Relaxed surfaces of CuAu9Zn7Mg3 (Pmmm)

Miller indices refer to the conventional cell with roughly a = 4.5 Å, b = 4.5 Å, c = 15.8 Å. A slab's termination, or an adsorbate's site, needn't be the most stable one. Unless it was free, the lattice is the bulk crystal's, which may come from another functional.

A (115) slab (36 Au, 4 Cu, 12 Mg and 28 Zn atoms), relaxed in r2SCAN:
80
Lattice="6.3296 0 0 -3.1828 22.3651 0 0 0 21.3755" pbc="T T F"
Mg 0.017 7.649 7.104
Au 4.738 9.97 7.111
Mg -0.01 12.303 7.116
Mg -0.03 3.121 7.239
Au 1.663 5.377 7.224
Au 1.639 9.972 7.237
Zn 3.251 12.246 7.192
Au 4.855 0.687 7.347
Au 4.639 5.37 7.291
Zn 3.167 7.701 7.284
Au 1.758 14.474 7.253
Au 1.55 0.806 7.426
Zn 3.214 3.001 7.36
Zn 0.162 16.594 7.4
Zn -0.083 20.99 7.417
Au -1.397 18.709 7.488
Zn 3.289 20.86 7.495
Au -1.682 14.646 7.554
Zn 3.05 16.822 7.551
Cu 1.403 18.823 7.79
Zn -0.059 10.07 9.34
Zn 0.052 5.451 9.407
Mg 3.292 9.971 9.399
Au 1.685 12.259 9.431
Zn 0.169 14.473 9.418
Mg 3.264 0.924 9.543
Mg 3.095 5.504 9.518
Au 4.826 7.694 9.484
Au -1.587 12.335 9.504
Zn -0.053 0.95 9.649
Au 1.586 3.167 9.57
Au 1.505 7.809 9.555
Cu -1.463 16.562 9.576
Zn 3.274 18.738 9.586
Au 1.577 20.876 9.594
Au 4.759 3.276 9.673
Zn 3.016 14.614 9.696
Au 1.431 16.764 9.831
Zn -0.179 18.852 9.81
Au -1.607 21.155 9.868
Au 1.593 10.14 11.508
Au -1.445 14.531 11.545
Zn 0.165 12.443 11.566
Au 4.739 5.654 11.703
Zn 3.221 7.98 11.726
Zn 3.3 16.681 11.679
Au 1.664 1.121 11.821
Au 1.582 5.763 11.805
Mg -0.095 8.006 11.832
Au 4.738 10.419 11.782
Zn 3.041 12.557 11.79
Cu 1.448 14.733 11.799
Au 4.672 1.236 11.891
Mg 0.073 3.426 11.857
Au -1.699 19.037 11.945
Au 1.573 18.961 11.872
Zn 3.116 3.479 11.969
Zn -0.183 16.822 11.958
Zn 0.044 21.226 12.036
Mg 3.024 21.324 11.977
Cu -1.418 12.472 13.585
Zn 3.266 14.473 13.825
Au 1.668 16.649 13.822
Au 1.618 8.124 13.95
Zn 3.026 10.436 13.881
Au 1.382 12.586 13.888
Zn -0.046 5.929 14.015
Au 4.643 8.243 14.028
Zn 0.069 10.305 13.959
Zn -0.176 14.701 13.976
Zn 0.001 1.229 14.092
Au 4.859 3.56 14.085
Mg 3.198 5.809 14.137
Au -1.772 16.821 14.122
Au -1.654 21.323 14.139
Au 1.505 3.553 14.151
Zn 3.065 19.049 14.183
Mg 3.151 1.281 14.272
Mg -0.005 18.992 14.26
Au 1.577 21.326 14.265

A (115) slab with H added as an adsorbate (36 Au, 4 Cu, 1 H, 12 Mg and 28 Zn atoms), relaxed in r2SCAN with the first 40 atoms held:
81
Lattice="6.3296 0 0 3.1468 22.3651 0 0 0 21.3755" pbc="T T F"
Mg 6.347 7.649 5.854
Au 4.738 9.97 5.861
Zn 3.251 12.246 5.942
Mg 6.32 12.303 5.866
Mg 6.3 3.121 5.989
Au 1.663 5.377 5.974
Au 4.639 5.37 6.041
Zn 3.167 7.701 6.034
Au 1.639 9.972 5.987
Au 8.087 14.474 6.003
Au 4.855 0.687 6.097
Zn 3.214 3.001 6.11
Zn 6.492 16.594 6.15
Au 1.55 0.806 6.176
Au 4.933 18.709 6.238
Zn 3.289 20.86 6.245
Zn 6.246 20.99 6.167
Au 4.648 14.646 6.304
Zn 3.05 16.822 6.301
Cu 7.733 18.823 6.54
Mg 3.292 9.971 8.149
Zn 6.271 10.07 8.09
Zn 6.382 5.451 8.157
Au 4.826 7.694 8.234
Au 8.015 12.259 8.181
Zn 6.498 14.473 8.168
Mg 3.264 0.924 8.293
Au 1.586 3.167 8.32
Mg 3.095 5.504 8.268
Au 1.505 7.809 8.305
Au 4.742 12.335 8.254
Cu 4.867 16.562 8.326
Zn 3.274 18.738 8.336
Au 7.907 20.876 8.344
Zn 6.277 0.95 8.399
Au 4.759 3.276 8.423
Zn 3.016 14.614 8.446
Au 7.76 16.764 8.581
Zn 6.15 18.852 8.56
Au 4.722 21.155 8.618
Au 1.591 10.134 10.255
Zn 6.502 12.427 10.319
Au 4.874 14.508 10.293
Zn 3.299 16.674 10.427
Au 4.712 5.634 10.49
Zn 3.216 7.983 10.46
Au 4.764 10.388 10.498
Cu 7.779 14.71 10.537
Au 1.66 1.153 10.595
Zn 3.103 3.463 10.603
Au 1.6 5.723 10.562
Mg 6.253 7.976 10.586
Zn 3.04 12.528 10.56
Au 7.904 18.959 10.626
Au 4.666 1.256 10.655
Mg 6.393 3.431 10.652
Zn 6.15 16.796 10.716
Au 4.629 19.024 10.684
Mg 3.029 21.33 10.73
Zn 6.363 21.228 10.764
Cu 4.921 12.456 12.344
Zn 3.073 10.447 12.618
Zn 3.275 14.432 12.609
Au 8 16.601 12.576
Au 1.63 8.171 12.732
Zn 6.364 10.315 12.736
Au 7.703 12.571 12.652
Zn 6.298 5.965 12.771
Au 4.645 8.225 12.782
Zn 6.14 14.679 12.752
Zn 6.324 1.158 12.858
Mg 3.182 5.833 12.884
Au 4.547 16.79 12.882
Au 4.682 21.275 12.915
Mg 3.139 1.222 13.009
Au 4.941 3.563 13.003
Mg 6.317 18.945 13.002
Zn 3.07 19.013 12.95
Au 7.879 21.275 13.013
Au 1.402 3.548 13.078
H 3.166 3.56 13.571

A (115) slab with H added as an adsorbate (36 Au, 4 Cu, 1 H, 12 Mg and 28 Zn atoms), relaxed in r2SCAN with the first 40 atoms held:
81
Lattice="6.3296 0 0 3.1468 22.3651 0 0 0 21.3755" pbc="T T F"
Mg 6.347 7.649 5.854
Au 4.738 9.97 5.861
Zn 3.251 12.246 5.942
Mg 6.32 12.303 5.866
Mg 6.3 3.121 5.989
Au 1.663 5.377 5.974
Au 4.639 5.37 6.041
Zn 3.167 7.701 6.034
Au 1.639 9.972 5.987
Au 8.087 14.474 6.003
Au 4.855 0.687 6.097
Zn 3.214 3.001 6.11
Zn 6.492 16.594 6.15
Au 1.55 0.806 6.176
Au 4.933 18.709 6.238
Zn 3.289 20.86 6.245
Zn 6.246 20.99 6.167
Au 4.648 14.646 6.304
Zn 3.05 16.822 6.301
Cu 7.733 18.823 6.54
Mg 3.292 9.971 8.149
Zn 6.271 10.07 8.09
Zn 6.382 5.451 8.157
Au 4.826 7.694 8.234
Au 8.015 12.259 8.181
Zn 6.498 14.473 8.168
Mg 3.264 0.924 8.293
Au 1.586 3.167 8.32
Mg 3.095 5.504 8.268
Au 1.505 7.809 8.305
Au 4.742 12.335 8.254
Cu 4.867 16.562 8.326
Zn 3.274 18.738 8.336
Au 7.907 20.876 8.344
Zn 6.277 0.95 8.399
Au 4.759 3.276 8.423
Zn 3.016 14.614 8.446
Au 7.76 16.764 8.581
Zn 6.15 18.852 8.56
Au 4.722 21.155 8.618
Au 1.588 10.161 10.235
Zn 6.447 12.421 10.329
Au 4.901 14.56 10.275
Au 4.742 5.67 10.442
Zn 3.291 16.678 10.436
Au 1.579 5.785 10.54
Zn 3.216 8.007 10.463
Zn 3.065 12.584 10.532
Au 1.658 1.146 10.565
Au 4.673 1.248 10.633
Mg 6.398 3.445 10.608
Mg 6.228 8.038 10.58
Au 4.69 10.441 10.615
Cu 7.761 14.693 10.586
Au 7.91 18.959 10.623
Zn 3.112 3.5 10.69
Zn 6.17 16.825 10.728
Au 4.63 19.054 10.678
Mg 3.026 21.339 10.731
Zn 6.372 21.245 10.766
Cu 4.911 12.49 12.443
Au 7.727 12.568 12.604
Zn 3.228 14.501 12.571
Au 8.009 16.679 12.629
Au 1.592 8.109 12.735
Zn 6.396 10.308 12.732
Zn 2.981 10.394 12.677
Zn 6.194 14.749 12.737
Zn 6.328 1.245 12.849
Zn 6.276 5.925 12.76
Au 4.63 8.232 12.783
Au 4.553 16.903 12.841
Au 1.509 3.576 12.898
Au 4.85 3.564 12.852
Mg 3.195 5.811 12.894
Au 4.687 21.352 12.903
Mg 3.147 1.309 13.025
Mg 6.33 19.029 13.005
Zn 3.066 19.111 12.954
Au 7.885 21.355 13.016
H 4.71 13.776 13.465

A (115) slab with CO added as an adsorbate (36 Au, 1 C, 4 Cu, 12 Mg, 1 O and 28 Zn atoms), relaxed in r2SCAN with the first 40 atoms held:
82
Lattice="6.3296 0 0 3.1468 22.3651 0 0 0 21.3755" pbc="T T F"
Mg 6.347 7.649 5.854
Au 4.738 9.97 5.861
Zn 3.251 12.246 5.942
Mg 6.32 12.303 5.866
Mg 6.3 3.121 5.989
Au 1.663 5.377 5.974
Au 4.639 5.37 6.041
Zn 3.167 7.701 6.034
Au 1.639 9.972 5.987
Au 8.087 14.474 6.003
Au 4.855 0.687 6.097
Zn 3.214 3.001 6.11
Zn 6.492 16.594 6.15
Au 1.55 0.806 6.176
Au 4.933 18.709 6.238
Zn 3.289 20.86 6.245
Zn 6.246 20.99 6.167
Au 4.648 14.646 6.304
Zn 3.05 16.822 6.301
Cu 7.733 18.823 6.54
Mg 3.292 9.971 8.149
Zn 6.271 10.07 8.09
Zn 6.382 5.451 8.157
Au 4.826 7.694 8.234
Au 8.015 12.259 8.181
Zn 6.498 14.473 8.168
Mg 3.264 0.924 8.293
Au 1.586 3.167 8.32
Mg 3.095 5.504 8.268
Au 1.505 7.809 8.305
Au 4.742 12.335 8.254
Cu 4.867 16.562 8.326
Zn 3.274 18.738 8.336
Au 7.907 20.876 8.344
Zn 6.277 0.95 8.399
Au 4.759 3.276 8.423
Zn 3.016 14.614 8.446
Au 7.76 16.764 8.581
Zn 6.15 18.852 8.56
Au 4.722 21.155 8.618
Au 1.578 10.14 10.212
Zn 6.433 12.389 10.335
Au 4.736 5.659 10.445
Au 4.875 14.494 10.375
Zn 3.317 16.701 10.405
Au 1.582 5.773 10.54
Zn 3.211 7.994 10.462
Zn 3.045 12.542 10.535
Cu 7.756 14.724 10.472
Au 1.658 1.147 10.565
Au 4.675 1.242 10.624
Mg 6.395 3.441 10.612
Mg 6.223 8.017 10.578
Au 7.904 18.992 10.617
Zn 3.115 3.489 10.693
Au 4.679 10.437 10.667
Zn 6.143 16.828 10.69
Au 4.636 19.052 10.687
Mg 3.031 21.343 10.73
Zn 6.364 21.256 10.781
Cu 4.937 12.529 12.518
Zn 3.158 14.568 12.492
Zn 2.894 10.299 12.631
Au 7.717 12.586 12.59
Au 8.015 16.768 12.561
Zn 6.451 10.26 12.68
Zn 6.28 14.801 12.694
Zn 6.264 5.873 12.765
Au 1.558 8.012 12.76
Au 4.628 8.211 12.778
Zn 6.333 1.228 12.864
Au 1.519 3.543 12.899
Au 4.85 3.528 12.858
Mg 3.204 5.776 12.9
Au 4.576 16.83 12.868
Au 4.67 21.338 12.911
Mg 3.151 1.277 13.03
Mg 6.312 19.027 13.01
Zn 3.098 19.085 12.953
Au 7.894 21.337 13.016
C 4.486 12.498 14.309
O 4.339 12.507 15.441

A (115) slab with CO added as an adsorbate (36 Au, 1 C, 4 Cu, 12 Mg, 1 O and 28 Zn atoms), relaxed in r2SCAN with the first 40 atoms held:
82
Lattice="6.3296 0 0 3.1468 22.3651 0 0 0 21.3755" pbc="T T F"
Mg 6.347 7.649 5.854
Au 4.738 9.97 5.861
Zn 3.251 12.246 5.942
Mg 6.32 12.303 5.866
Mg 6.3 3.121 5.989
Au 1.663 5.377 5.974
Au 4.639 5.37 6.041
Zn 3.167 7.701 6.034
Au 1.639 9.972 5.987
Au 8.087 14.474 6.003
Au 4.855 0.687 6.097
Zn 3.214 3.001 6.11
Zn 6.492 16.594 6.15
Au 1.55 0.806 6.176
Au 4.933 18.709 6.238
Zn 3.289 20.86 6.245
Zn 6.246 20.99 6.167
Au 4.648 14.646 6.304
Zn 3.05 16.822 6.301
Cu 7.733 18.823 6.54
Mg 3.292 9.971 8.149
Zn 6.271 10.07 8.09
Zn 6.382 5.451 8.157
Au 4.826 7.694 8.234
Au 8.015 12.259 8.181
Zn 6.498 14.473 8.168
Mg 3.264 0.924 8.293
Au 1.586 3.167 8.32
Mg 3.095 5.504 8.268
Au 1.505 7.809 8.305
Au 4.742 12.335 8.254
Cu 4.867 16.562 8.326
Zn 3.274 18.738 8.336
Au 7.907 20.876 8.344
Zn 6.277 0.95 8.399
Au 4.759 3.276 8.423
Zn 3.016 14.614 8.446
Au 7.76 16.764 8.581
Zn 6.15 18.852 8.56
Au 4.722 21.155 8.618
Au 1.601 10.144 10.254
Zn 6.499 12.424 10.32
Au 4.879 14.508 10.293
Au 4.748 5.665 10.437
Zn 3.295 16.667 10.431
Au 1.572 5.767 10.526
Zn 3.217 7.986 10.467
Au 4.745 10.402 10.51
Cu 7.774 14.711 10.542
Au 1.666 1.136 10.583
Mg 6.396 3.426 10.594
Mg 6.244 8.016 10.59
Zn 3.037 12.542 10.558
Au 7.9 18.95 10.62
Au 4.657 1.232 10.662
Zn 3.116 3.493 10.705
Zn 6.148 16.795 10.717
Au 4.619 19.012 10.675
Mg 3.024 21.323 10.703
Zn 6.352 21.222 10.791
Cu 4.917 12.461 12.346
Zn 3.056 10.451 12.636
Zn 3.273 14.44 12.606
Au 7.992 16.606 12.584
Au 1.62 8.166 12.734
Zn 6.37 10.322 12.737
Au 7.703 12.581 12.653
Zn 6.34 1.227 12.807
Au 4.86 3.587 12.829
Zn 6.292 5.965 12.768
Au 4.64 8.238 12.787
Zn 6.135 14.679 12.765
Au 1.492 3.604 12.891
Mg 3.189 5.829 12.877
Au 4.552 16.789 12.889
Au 4.644 21.277 12.893
Mg 3.125 1.284 13.026
Zn 3.067 18.993 12.955
Mg 6.31 18.958 12.992
Au 7.914 21.263 12.986
C 3.4 1.144 15.253
O 3.578 1.049 16.364

A (115) slab (36 Au, 4 Cu, 12 Mg and 28 Zn atoms), relaxed in r2SCAN with the first 40 atoms held:
80
Lattice="6.3296 0 0 3.1468 22.3651 0 0 0 21.3755" pbc="T T F"
Mg 6.347 7.649 5.854
Au 4.738 9.97 5.861
Zn 3.251 12.246 5.942
Mg 6.32 12.303 5.866
Mg 6.3 3.121 5.989
Au 1.663 5.377 5.974
Au 4.639 5.37 6.041
Zn 3.167 7.701 6.034
Au 1.639 9.972 5.987
Au 8.087 14.474 6.003
Au 4.855 0.687 6.097
Zn 3.214 3.001 6.11
Zn 6.492 16.594 6.15
Au 1.55 0.806 6.176
Au 4.933 18.709 6.238
Zn 3.289 20.86 6.245
Zn 6.246 20.99 6.167
Au 4.648 14.646 6.304
Zn 3.05 16.822 6.301
Cu 7.733 18.823 6.54
Mg 3.292 9.971 8.149
Zn 6.271 10.07 8.09
Zn 6.382 5.451 8.157
Au 4.826 7.694 8.234
Au 8.015 12.259 8.181
Zn 6.498 14.473 8.168
Mg 3.264 0.924 8.293
Au 1.586 3.167 8.32
Mg 3.095 5.504 8.268
Au 1.505 7.809 8.305
Au 4.742 12.335 8.254
Cu 4.867 16.562 8.326
Zn 3.274 18.738 8.336
Au 7.907 20.876 8.344
Zn 6.277 0.95 8.399
Au 4.759 3.276 8.423
Zn 3.016 14.614 8.446
Au 7.76 16.764 8.581
Zn 6.15 18.852 8.56
Au 4.722 21.155 8.618
Au 1.592 10.14 10.246
Zn 6.499 12.424 10.316
Au 4.878 14.513 10.288
Au 4.745 5.658 10.443
Zn 3.298 16.679 10.425
Au 1.58 5.758 10.546
Zn 3.216 7.983 10.468
Au 4.744 10.408 10.53
Cu 7.777 14.71 10.542
Au 1.659 1.135 10.569
Au 4.678 1.226 10.628
Mg 6.397 3.428 10.616
Mg 6.243 8.009 10.594
Zn 3.037 12.544 10.56
Au 7.905 18.959 10.626
Zn 3.12 3.481 10.69
Zn 6.148 16.8 10.711
Au 4.632 19.026 10.685
Mg 3.032 21.321 10.734
Zn 6.366 21.231 10.771
Cu 4.93 12.472 12.343
Zn 3.031 10.434 12.627
Zn 3.275 14.456 12.604
Au 7.995 16.625 12.572
Au 1.618 8.138 12.735
Zn 6.385 10.313 12.738
Au 7.704 12.588 12.652
Zn 6.288 5.925 12.772
Au 4.632 8.228 12.79
Zn 6.134 14.7 12.759
Zn 6.333 1.224 12.857
Au 4.849 3.549 12.859
Au 1.525 3.559 12.902
Mg 3.197 5.806 12.894
Au 4.55 16.817 12.883
Zn 3.076 19.048 12.948
Au 4.682 21.318 12.913
Mg 3.152 1.279 13.026
Mg 6.319 18.978 13.003
Au 7.884 21.313 13.015
